Relaxed crystal structures

Cs2NaGdP2 (Ibam), relaxed in r2SCAN:
{"group": "Ibam", "cell": {"a": 7.138, "b": 16.095, "c": 7.159}, "sites": [["Cs", "8j", 0.2048, 0.183, 0], ["Na", "4a", 0, 0, 0.25], ["Gd", "4b", 0.5, 0, 0.25], ["P", "8j", 0.2225, 0.4118, 0]]}

NaGd(CN2)2 (R-3m), relaxed in r2SCAN:
{"group": "R-3m", "cell": {"a": 3.694, "c": 29.94}, "sites": [["Na", "3a", 0, 0, 0], ["Gd", "3b", 0, 0, 0.5], ["N", "6c", 0, 0, 0.2051], ["C", "6c", 0, 0, 0.2481], ["N", "6c", 0, 0, 0.2876]]}

NaLiGd2O4 (P2/c), relaxed in r2SCAN:
{"group": "P2/c", "cell": {"a": 6.209, "b": 6.447, "c": 6.218, "beta": 117.48}, "sites": [["Gd", "2e", 0, 0.1278, 0.25], ["Gd", "2f", 0.5, 0.3774, 0.25], ["Li", "2e", 0, 0.6225, 0.25], ["Na", "2f", 0.5, 0.8734, 0.25], ["O", "4g", 0.2144, 0.1321, 0.0201], ["O", "4g", 0.2715, 0.3842, 0.4595]]}

NaLiGd2O4 (P21), relaxed in r2SCAN:
{"group": "P2_1", "cell": {"a": 6.254, "b": 6.409, "c": 6.322, "beta": 118.34}, "sites": [["Gd", "2a", 0.2682, 0.125, 0.7706], ["Gd", "2a", 0.2513, 0.3708, 0.2575], ["Li", "2a", 0.2144, 0.6553, 0.6881], ["Na", "2a", 0.2309, 0.8768, 0.2632], ["O", "2a", 0.4722, 0.129, 0.5463], ["O", "2a", 0.0356, 0.1216, 0.9684], ["O", "2a", 0.5133, 0.3248, 0.0899], ["O", "2a", 0.0437, 0.3901, 0.4929]]}

NaGdHg2O4 (C2/c), relaxed in r2SCAN:
{"group": "C2/c", "cell": {"a": 12.216, "b": 7.217, "c": 6.067, "beta": 95.23}, "sites": [["Gd", "4e", 0, 0.1392, 0.25], ["Na", "4e", 0, 0.6185, 0.25], ["O", "8f", 0.0955, 0.1068, 0.5906], ["Hg", "8f", 0.2459, 0.1237, 0.7449], ["O", "8f", 0.3955, 0.1395, 0.8936]]}

NaGdHgO3 (P21/m), relaxed in r2SCAN:
{"group": "P2_1/m", "cell": {"a": 9.113, "b": 3.538, "c": 6.027, "beta": 105.32}, "sites": [["Gd", "2e", 0.1616, 0.75, 0.1498], ["Na", "2e", 0.1547, 0.25, 0.6417], ["Hg", "2e", 0.4876, 0.75, 0.7457], ["O", "2e", 0.0123, 0.25, 0.2082], ["O", "2e", 0.2858, 0.75, 0.5258], ["O", "2e", 0.3022, 0.25, 0.0425]]}

Na2Gd2HgO5 (P21/m), relaxed in r2SCAN:
{"group": "P2_1/m", "cell": {"a": 14.433, "b": 3.5, "c": 5.953, "beta": 90.84}, "sites": [["Gd", "2e", 0.097, 0.75, 0.0914], ["Gd", "2e", 0.293, 0.25, 0.272], ["Na", "2e", 0.0968, 0.25, 0.5908], ["Na", "2e", 0.289, 0.75, 0.7653], ["Hg", "2e", 0.4936, 0.25, 0.7495], ["O", "2e", 0.0034, 0.25, 0.2196], ["O", "2e", 0.2006, 0.75, 0.3926], ["O", "2e", 0.1889, 0.25, 0.9686], ["O", "2e", 0.3718, 0.25, 0.5984], ["O", "2e", 0.379, 0.75, 0.1113]]}

Na3Gd3Hg2O8 (C2/m), relaxed in r2SCAN:
{"group": "C2/m", "cell": {"a": 23.366, "b": 3.511, "c": 5.973, "beta": 96.18}, "sites": [["Gd", "2a", 0, 0, 0], ["Na", "2d", 0, 0.5, 0.5], ["Gd", "4i", 0.6214, 0, 0.2255], ["Na", "4i", 0.1195, 0, 0.7182], ["Hg", "4i", 0.7463, 0, 0.7473], ["O", "4i", 0.064, 0, 0.3256], ["O", "4i", 0.5574, 0, 0.8979], ["O", "4i", 0.6706, 0, 0.5685], ["O", "4i", 0.1746, 0, 0.0851]]}
